Relaxed structures from a DFT study of an adlayer of chd on Rh(211)

They can include metastable forms and reference structures, such as a clean host or a free molecule. Learned potentials proposed many of the starting structures, and made any amorphous part.

A slab (C18H24Rh72), relaxed in rev-vdW-DF2 with the first 36 atoms held:
114
Lattice="10.4379 0 0 -2.0876 10.227 0 0 0 27.5" pbc="T T F"
Rh 9.394 0.852 6
Rh 7.307 2.557 6
Rh 5.219 4.261 6
Rh 3.131 5.966 6
Rh 1.044 7.67 6
Rh -1.044 9.375 6
Rh 3.479 0 6.778
Rh 1.392 1.704 6.778
Rh -0.696 3.409 6.778
Rh 7.654 5.114 6.778
Rh 5.567 6.818 6.778
Rh 3.479 8.523 6.778
Rh 5.915 0.852 7.556
Rh 3.827 2.557 7.556
Rh 1.74 4.261 7.556
Rh -0.348 5.966 7.556
Rh 8.002 7.67 7.556
Rh 5.915 9.375 7.556
Rh 0 0 8.334
Rh 8.35 1.704 8.334
Rh 6.263 3.409 8.334
Rh 4.175 5.114 8.334
Rh 2.088 6.818 8.334
Rh 0 8.523 8.334
Rh 2.436 0.852 9.112
Rh 0.348 2.557 9.112
Rh 8.698 4.261 9.112
Rh 6.611 5.966 9.112
Rh 4.523 7.67 9.112
Rh 2.436 9.375 9.112
Rh 6.959 0 9.89
Rh 4.871 1.704 9.89
Rh 2.783 3.409 9.89
Rh 0.696 5.114 9.89
Rh -1.392 6.818 9.89
Rh 6.959 8.523 9.89
Rh 9.382 0.837 10.643
Rh 7.298 2.542 10.641
Rh 5.21 4.244 10.645
Rh 3.122 5.954 10.64
Rh 1.027 7.659 10.655
Rh -1.056 9.348 10.667
Rh 1.388 1.682 11.401
Rh 9.737 3.4 11.385
Rh 7.646 5.107 11.388
Rh 5.554 6.809 11.4
Rh 3.467 8.513 11.412
Rh 1.384 10.195 11.408
Rh 3.827 2.548 12.21
Rh 1.755 4.257 12.203
Rh -0.353 5.979 12.2
Rh 7.982 7.69 12.244
Rh 5.912 9.402 12.224
Rh 5.91 0.86 12.261
Rh 10.399 0.021 12.985
Rh 8.365 1.707 13.005
Rh 6.291 3.428 12.974
Rh 4.173 5.103 13.005
Rh 2.107 6.804 12.977
Rh -0.017 8.532 13.139
Rh 2.433 0.865 13.695
Rh 0.315 2.55 13.687
Rh 8.685 4.22 13.677
Rh 6.625 5.909 13.684
Rh 4.502 7.645 13.664
Rh 2.443 9.357 13.768
Rh 0.648 5.04 14.407
Rh 6.964 0.016 14.523
Rh 4.933 1.846 14.496
Rh 2.694 3.374 14.529
Rh -1.369 6.719 14.522
Rh 6.832 8.331 14.622
C 0.158 9.196 15.206
H 1.974 0.068 15.368
H 5.161 4.967 15.408
H 1.917 6.774 15.383
C 1.537 8.901 15.614
C -0.942 8.41 15.756
H 8.572 8.984 15.852
H 9.606 0.523 16.156
H 4.771 7.229 16.156
C 1.79 7.527 16.201
C 5.424 3.001 16.299
C 5.361 8.139 16.307
H 1.918 9.703 16.26
C 5.14 4.48 16.412
C 3.01 2.47 16.522
H 6.465 2.743 16.483
C -0.703 7.229 16.52
C 4.656 9.403 16.455
C 7.482 0.373 16.626
C 4.407 2.04 16.564
C 2.696 3.854 16.622
H 2.235 1.723 16.716
H 3.599 9.376 16.704
H 2.739 7.537 16.753
C 6.682 8.043 16.791
H 3.52 5.819 16.946
C 8.947 0.326 17.022
H 4.647 1.085 17.04
H 6.929 1.222 17.017
H 1.682 4.105 16.951
H 5.962 4.946 16.983
H 7.051 7.04 17.019
C 3.8 4.771 17.09
C 0.668 7.035 17.114
H 8.931 6.871 17.169
H 0.839 5.984 17.395
H 9.15 1.135 17.744
C 7.177 9.189 17.655
H 8.249 9.097 17.878
H 0.687 7.612 18.064
H 3.91 4.623 18.185
H 6.65 9.117 18.628

A slab (C18H24Rh72), relaxed in rev-vdW-DF2 with the first 36 atoms held:
114
Lattice="10.4379 0 0 -2.0876 10.227 0 0 0 27.5" pbc="T T F"
Rh 9.394 0.852 6
Rh 7.307 2.557 6
Rh 5.219 4.261 6
Rh 3.131 5.966 6
Rh 1.044 7.67 6
Rh -1.044 9.375 6
Rh 3.479 0 6.778
Rh 1.392 1.704 6.778
Rh -0.696 3.409 6.778
Rh 7.654 5.114 6.778
Rh 5.567 6.818 6.778
Rh 3.479 8.523 6.778
Rh 5.915 0.852 7.556
Rh 3.827 2.557 7.556
Rh 1.74 4.261 7.556
Rh -0.348 5.966 7.556
Rh 8.002 7.67 7.556
Rh 5.915 9.375 7.556
Rh 0 0 8.334
Rh 8.35 1.704 8.334
Rh 6.263 3.409 8.334
Rh 4.175 5.114 8.334
Rh 2.088 6.818 8.334
Rh 0 8.523 8.334
Rh 2.436 0.852 9.112
Rh 0.348 2.557 9.112
Rh 8.698 4.261 9.112
Rh 6.611 5.966 9.112
Rh 4.523 7.67 9.112
Rh 2.436 9.375 9.112
Rh 6.959 0 9.89
Rh 4.871 1.704 9.89
Rh 2.783 3.409 9.89
Rh 0.696 5.114 9.89
Rh -1.392 6.818 9.89
Rh 6.959 8.523 9.89
Rh 9.379 0.837 10.643
Rh 7.295 2.545 10.645
Rh 5.211 4.243 10.641
Rh 3.123 5.957 10.633
Rh 1.024 7.662 10.655
Rh -1.057 9.349 10.666
Rh 1.384 1.683 11.402
Rh 9.734 3.402 11.388
Rh 7.64 5.103 11.398
Rh 5.556 6.812 11.402
Rh 3.462 8.514 11.416
Rh 1.386 10.2 11.409
Rh 3.825 2.543 12.207
Rh 1.746 4.263 12.189
Rh -0.36 5.983 12.202
Rh 5.91 9.4 12.221
Rh 5.902 0.86 12.26
Rh 7.98 7.697 12.25
Rh 10.405 0.027 12.99
Rh 8.353 1.711 12.994
Rh 6.273 3.417 13.007
Rh 4.189 5.115 12.971
Rh 2.104 6.806 12.976
Rh -0.014 8.537 13.133
Rh 2.43 0.895 13.704
Rh 0.317 2.55 13.686
Rh 8.681 4.213 13.681
Rh 6.616 5.918 13.691
Rh 4.508 7.638 13.672
Rh 2.452 9.351 13.78
Rh 0.63 5.034 14.403
Rh 6.983 0.027 14.491
Rh 4.864 1.782 14.54
Rh 2.777 3.492 14.476
Rh 9.062 6.719 14.523
Rh 6.828 8.346 14.633
C 0.202 9.171 15.194
H 2.021 0.047 15.348
H 1.87 6.734 15.392
C 1.575 8.866 15.625
C -0.917 8.409 15.736
H 4.44 5.176 15.77
H -1.836 8.995 15.797
H 9.72 0.639 15.995
C 4.05 4.196 16.065
H 6.076 3.384 16.248
C 1.796 7.486 16.218
C 5.012 3.12 16.255
H 4.77 7.427 16.323
H 1.961 9.663 16.274
C 5.388 8.326 16.404
C 7.598 0.577 16.5
C -0.706 7.245 16.529
C 4.72 9.616 16.488
C 2.721 4.059 16.558
H 2.557 1.047 16.681
H 7.113 1.522 16.743
C 4.567 1.867 16.746
H 2.155 4.983 16.683
H 2.758 7.445 16.751
C 6.724 8.222 16.83
H 3.668 9.622 16.762
C 9.067 0.509 16.88
C 0.656 7.057 17.144
H 7.076 7.226 17.106
H 5.321 1.218 17.186
H 8.916 6.905 17.172
C 3.174 1.682 17.331
H 9.299 1.357 17.548
H 0.792 6.019 17.489
H 1.327 2.795 17.608
C 2.411 2.991 17.572
C 7.277 9.411 17.597
H 8.352 9.305 17.8
H 0.679 7.683 18.063
H 3.268 1.128 18.282
H 2.688 3.399 18.565
H 6.774 9.422 18.585

A slab (C24H32Rh72), relaxed in rev-vdW-DF2 with the first 36 atoms held:
128
Lattice="10.4379 0 0 -2.0876 10.227 0 0 0 27.5" pbc="T T F"
Rh 9.394 0.852 6
Rh 7.307 2.557 6
Rh 5.219 4.261 6
Rh 3.131 5.966 6
Rh 1.044 7.67 6
Rh -1.044 9.375 6
Rh 3.479 0 6.778
Rh 1.392 1.704 6.778
Rh -0.696 3.409 6.778
Rh 7.654 5.114 6.778
Rh 5.567 6.818 6.778
Rh 3.479 8.523 6.778
Rh 5.915 0.852 7.556
Rh 3.827 2.557 7.556
Rh 1.74 4.261 7.556
Rh -0.348 5.966 7.556
Rh 8.002 7.67 7.556
Rh 5.915 9.375 7.556
Rh 0 0 8.334
Rh 8.35 1.704 8.334
Rh 6.263 3.409 8.334
Rh 4.175 5.114 8.334
Rh 2.088 6.818 8.334
Rh 0 8.523 8.334
Rh 2.436 0.852 9.112
Rh 0.348 2.557 9.112
Rh 8.698 4.261 9.112
Rh 6.611 5.966 9.112
Rh 4.523 7.67 9.112
Rh 2.436 9.375 9.112
Rh 6.959 0 9.89
Rh 4.871 1.704 9.89
Rh 2.783 3.409 9.89
Rh 0.696 5.114 9.89
Rh -1.392 6.818 9.89
Rh 6.959 8.523 9.89
Rh 9.395 0.845 10.648
Rh 7.299 2.556 10.636
Rh 3.132 5.95 10.645
Rh 5.22 4.266 10.657
Rh 1.042 7.657 10.65
Rh -1.056 9.373 10.654
Rh 1.382 1.677 11.397
Rh 9.711 3.405 11.422
Rh 5.551 6.807 11.443
Rh 3.474 8.509 11.414
Rh 1.386 10.222 11.396
Rh 7.64 5.099 11.461
Rh 5.909 0.881 12.194
Rh 3.835 2.542 12.19
Rh 1.707 4.261 12.206
Rh -0.36 5.965 12.185
Rh 7.981 7.656 12.227
Rh 5.91 9.356 12.207
Rh 8.316 1.734 12.959
Rh 6.266 3.387 13.019
Rh 2.056 6.849 12.981
Rh 0.002 8.509 12.974
Rh 4.178 5.119 13.051
Rh 8.347 10.225 13.116
Rh 0.344 2.553 13.668
Rh 2.431 9.412 13.665
Rh 2.458 0.802 13.775
Rh 6.555 5.932 13.813
Rh 8.671 4.197 13.929
Rh 4.501 7.734 13.914
Rh 6.943 0.035 14.402
Rh 2.749 3.333 14.409
Rh 0.699 5.024 14.502
Rh 9.031 6.729 14.454
Rh 4.861 1.691 14.618
Rh 7.015 8.524 14.553
C 0.121 0.715 15.146
C 4.073 5.301 15.149
H 2.213 6.505 15.09
C 3.323 6.554 15.24
H -0.101 1.836 15.301
H -0.434 8.47 15.473
C 1.493 0.39 15.597
C 5.491 5.353 15.581
C 9.407 0.015 15.739
H 5.849 4.325 15.723
H 3.526 4.432 15.676
H 8.48 0.617 15.796
C 3.832 7.632 16.015
C 8.565 4.31 16.085
H 7.486 4.194 16.213
H 3.135 8.453 16.216
H 1.873 1.175 16.266
C 9.007 5.71 16.308
C -0.416 9.268 16.255
C 0 5.894 16.475
H 6.674 6.893 16.512
C 4.995 0.922 16.622
C 0.87 4.775 16.631
C 7.531 9.159 16.629
H 2.349 10.208 16.617
H 7.037 1.558 16.727
H 3.172 2.103 16.693
C 4.263 2.134 16.747
H 0.386 6.891 16.697
H 0.57 9.204 16.743
H 9.018 2.286 16.759
C 5.817 6.262 16.777
H 0.892 2.64 16.88
H 1.894 5.016 16.945
H 8.346 6.371 16.876
C 9.251 3.323 17.033
C 0.325 3.508 17.243
C 4.688 7.204 17.182
C 6.353 0.912 17.302
H 6.698 8.899 17.289
C -1.541 8.99 17.25
H 4.691 10.125 17.321
H 6.124 5.64 17.638
C 4.753 3.17 17.662
H 4.264 4.147 17.657
H -1.421 7.997 17.712
H 5.082 8.065 17.744
H 3.999 6.691 17.887
H 8.745 3.48 18.008
H -1.474 9.718 18.088
H 0.536 3.551 18.33
C 5.646 2.879 18.63
C 6.281 1.521 18.709
H 7.295 1.585 19.137
H 5.698 0.872 19.393
H 5.885 3.622 19.396

A slab (C24H32Rh72), relaxed in rev-vdW-DF2 with the first 36 atoms held:
128
Lattice="10.4379 0 0 -2.0876 10.227 0 0 0 27.5" pbc="T T F"
Rh 9.394 0.852 6
Rh 7.307 2.557 6
Rh 5.219 4.261 6
Rh 3.131 5.966 6
Rh 1.044 7.67 6
Rh -1.044 9.375 6
Rh 3.479 0 6.778
Rh 1.392 1.704 6.778
Rh -0.696 3.409 6.778
Rh 7.654 5.114 6.778
Rh 5.567 6.818 6.778
Rh 3.479 8.523 6.778
Rh 5.915 0.852 7.556
Rh 3.827 2.557 7.556
Rh 1.74 4.261 7.556
Rh -0.348 5.966 7.556
Rh 8.002 7.67 7.556
Rh 5.915 9.375 7.556
Rh 0 0 8.334
Rh 8.35 1.704 8.334
Rh 6.263 3.409 8.334
Rh 4.175 5.114 8.334
Rh 2.088 6.818 8.334
Rh 0 8.523 8.334
Rh 2.436 0.852 9.112
Rh 0.348 2.557 9.112
Rh 8.698 4.261 9.112
Rh 6.611 5.966 9.112
Rh 4.523 7.67 9.112
Rh 2.436 9.375 9.112
Rh 6.959 0 9.89
Rh 4.871 1.704 9.89
Rh 2.783 3.409 9.89
Rh 0.696 5.114 9.89
Rh -1.392 6.818 9.89
Rh 6.959 8.523 9.89
Rh 9.396 0.839 10.634
Rh 7.291 2.56 10.621
Rh 5.205 4.268 10.65
Rh 3.132 5.955 10.647
Rh 1.036 7.647 10.671
Rh -1.063 9.362 10.664
Rh 1.387 1.671 11.388
Rh 9.715 3.404 11.376
Rh 7.623 5.129 11.423
Rh 5.554 6.809 11.444
Rh 3.479 8.514 11.405
Rh 1.371 10.218 11.404
Rh 5.917 0.867 12.159
Rh 3.845 2.528 12.209
Rh 1.721 4.256 12.192
Rh -0.346 5.967 12.246
Rh 5.908 9.366 12.223
Rh 7.979 7.661 12.28
Rh 8.305 1.743 12.925
Rh 6.25 3.4 13.002
Rh 2.072 6.86 12.987
Rh -0.008 8.511 12.997
Rh 10.422 0.008 13.111
Rh 4.19 5.109 13.063
Rh 0.329 2.569 13.618
Rh 8.634 4.245 13.667
Rh 2.416 9.429 13.663
Rh 2.419 0.806 13.795
Rh 6.558 5.942 13.864
Rh 4.515 7.75 13.88
Rh 6.93 0.057 14.422
Rh 2.742 3.332 14.41
Rh 9.019 6.715 14.547
Rh 4.845 1.688 14.565
Rh 0.633 4.963 14.578
Rh 7.02 8.56 14.605
H 2.227 6.404 14.949
C 0.023 0.866 15.117
H -0.245 1.981 15.242
C 4.121 5.282 15.165
C 3.331 6.514 15.154
C 1.382 0.596 15.629
H 8.362 0.782 15.642
C 9.287 0.157 15.667
H 3.609 4.392 15.696
C 5.515 5.43 15.665
H -0.651 8.694 15.67
H 8.87 3.334 15.913
H 5.956 4.44 15.854
C 3.723 7.653 15.909
H 2.949 8.425 16.041
H 1.757 1.444 16.224
C -0.58 9.53 16.393
H 3.69 0.514 16.542
C 5.781 1.055 16.497
C 0.397 3.995 16.533
C 0.063 6.42 16.528
H 3.958 10.209 16.535
C 4.386 1.348 16.619
H 6.946 2.853 16.552
C 9.084 6.252 16.638
H 0.522 7.405 16.565
H 1.075 3.158 16.708
C 0.938 5.296 16.667
C 7.375 9.401 16.674
C 9.381 3.728 16.82
H 6.622 6.935 16.754
H 1.988 5.449 16.924
C 5.693 6.366 16.877
H 0.392 9.454 16.905
H 8.525 7.12 16.978
C 4.549 7.355 17.13
C 6.739 1.993 17.205
H 7.559 4.816 17.178
C 8.635 4.967 17.297
H 6.505 9.172 17.297
H 7.7 1.489 17.378
H 2.913 2.787 17.416
C -1.732 9.4 17.392
C 3.955 2.462 17.468
H 9.31 2.926 17.577
H 4.922 8.277 17.602
H 5.814 5.744 17.783
H 3.845 6.919 17.869
H 0.361 0.055 18.069
H -1.6 8.53 18.052
C 4.778 3.01 18.385
H 8.814 5.097 18.385
C 6.184 2.511 18.539
H 6.843 3.303 18.93
H 4.41 3.785 19.063
H 6.201 1.703 19.299

A slab (C24H32Rh72), relaxed in rev-vdW-DF2 with the first 36 atoms held:
128
Lattice="10.4379 0 0 -2.0876 10.227 0 0 0 27.5" pbc="T T F"
Rh 9.394 0.852 6
Rh 7.307 2.557 6
Rh 5.219 4.261 6
Rh 3.131 5.966 6
Rh 1.044 7.67 6
Rh -1.044 9.375 6
Rh 3.479 0 6.778
Rh 1.392 1.704 6.778
Rh -0.696 3.409 6.778
Rh 7.654 5.114 6.778
Rh 5.567 6.818 6.778
Rh 3.479 8.523 6.778
Rh 5.915 0.852 7.556
Rh 3.827 2.557 7.556
Rh 1.74 4.261 7.556
Rh -0.348 5.966 7.556
Rh 8.002 7.67 7.556
Rh 5.915 9.375 7.556
Rh 0 0 8.334
Rh 8.35 1.704 8.334
Rh 6.263 3.409 8.334
Rh 4.175 5.114 8.334
Rh 2.088 6.818 8.334
Rh 0 8.523 8.334
Rh 2.436 0.852 9.112
Rh 0.348 2.557 9.112
Rh 8.698 4.261 9.112
Rh 6.611 5.966 9.112
Rh 4.523 7.67 9.112
Rh 2.436 9.375 9.112
Rh 6.959 0 9.89
Rh 4.871 1.704 9.89
Rh 2.783 3.409 9.89
Rh 0.696 5.114 9.89
Rh -1.392 6.818 9.89
Rh 6.959 8.523 9.89
Rh 9.396 0.839 10.634
Rh 7.291 2.56 10.621
Rh 5.205 4.268 10.65
Rh 3.132 5.955 10.647
Rh 1.036 7.647 10.672
Rh -1.063 9.362 10.664
Rh 1.387 1.671 11.388
Rh 9.715 3.405 11.376
Rh 7.623 5.129 11.423
Rh 5.554 6.809 11.444
Rh 3.479 8.515 11.405
Rh 1.371 10.219 11.404
Rh 5.917 0.867 12.159
Rh 3.845 2.529 12.209
Rh 1.72 4.256 12.192
Rh -0.347 5.967 12.246
Rh 5.908 9.366 12.223
Rh 7.979 7.66 12.281
Rh 8.305 1.744 12.925
Rh 6.25 3.4 13.002
Rh 2.072 6.861 12.989
Rh -0.009 8.512 12.997
Rh 10.421 0.009 13.112
Rh 4.189 5.109 13.061
Rh 0.328 2.57 13.619
Rh 8.634 4.245 13.667
Rh 2.416 9.431 13.663
Rh 2.418 0.807 13.795
Rh 6.557 5.941 13.865
Rh 4.515 7.751 13.879
Rh 6.93 0.058 14.423
Rh 2.742 3.333 14.411
Rh 9.019 6.715 14.547
Rh 4.844 1.69 14.564
Rh 0.631 4.963 14.578
Rh 7.02 8.56 14.606
H 2.22 6.408 14.945
C 0.018 0.868 15.118
C 3.325 6.518 15.147
H -0.251 1.982 15.241
C 4.113 5.284 15.163
C 1.378 0.6 15.629
H 8.357 0.782 15.644
C 9.284 0.157 15.667
H 3.597 4.397 15.697
C 5.507 5.429 15.664
H -0.653 8.698 15.671
H 8.871 3.33 15.917
H 5.944 4.438 15.855
C 3.716 7.655 15.907
H 2.944 8.428 16.038
H 1.754 1.448 16.223
C -0.583 9.534 16.394
H 3.693 0.508 16.539
C 5.781 1.059 16.496
H 6.941 2.861 16.548
C 0.394 4.001 16.536
C 0.054 6.426 16.528
H 3.964 10.214 16.532
C 4.385 1.345 16.618
C 9.075 6.255 16.639
H 0.511 7.412 16.568
H 1.074 3.166 16.713
C 0.931 5.303 16.667
H 6.612 6.941 16.745
C 7.372 9.402 16.675
C 9.379 3.73 16.823
H 1.981 5.459 16.924
C 5.686 6.368 16.874
H 0.389 9.459 16.905
H 8.514 7.122 16.979
C 4.54 7.353 17.128
C 6.736 2.001 17.202
H 7.552 4.815 17.168
C 8.627 4.968 17.294
H 6.503 9.172 17.299
H 7.699 1.5 17.375
H 2.904 2.772 17.419
C -1.734 9.403 17.393
C 3.949 2.455 17.468
H 9.308 2.931 17.583
H 4.91 8.273 17.607
H 5.814 5.749 17.781
H 3.834 6.912 17.864
H 0.358 0.059 18.07
H -1.602 8.533 18.053
C 4.769 3.009 18.382
H 8.799 5.099 18.384
C 6.179 2.518 18.535
H 6.834 3.314 18.926
H 4.397 3.782 19.061
H 6.201 1.711 19.296
